Relaxed surfaces of BaFC6 (P63/mmc)

Miller indices refer to the conventional cell with roughly a = 4.3 Å, c = 11.0 Å. A slab's termination, or an adsorbate's site, needn't be the most stable one. Unless it was free, the lattice is the bulk crystal's, which may come from another functional.

A (0001) slab (2 Ba, 12 C and 2 F atoms), relaxed in r2SCAN with the first 8 atoms held:
16
Lattice="4.3199 0 0 -2.1599 3.7411 0 0 0 24.3731" pbc="T T F"
Ba 2.16 1.247 10.758
F 0 2.494 10.758
C 1.44 0 13.615
C 2.879 0 13.615
C -0.72 1.247 13.615
C 0.72 1.247 13.615
C -1.44 2.494 13.615
C 1.44 2.494 13.615
C 1.44 0 7.855
C 2.88 0 7.855
C -0.72 1.247 7.855
C 0.72 1.247 7.855
C -1.44 2.494 7.855
C 1.44 2.494 7.855
Ba 0 2.494 16.183
F 2.16 1.247 17.063
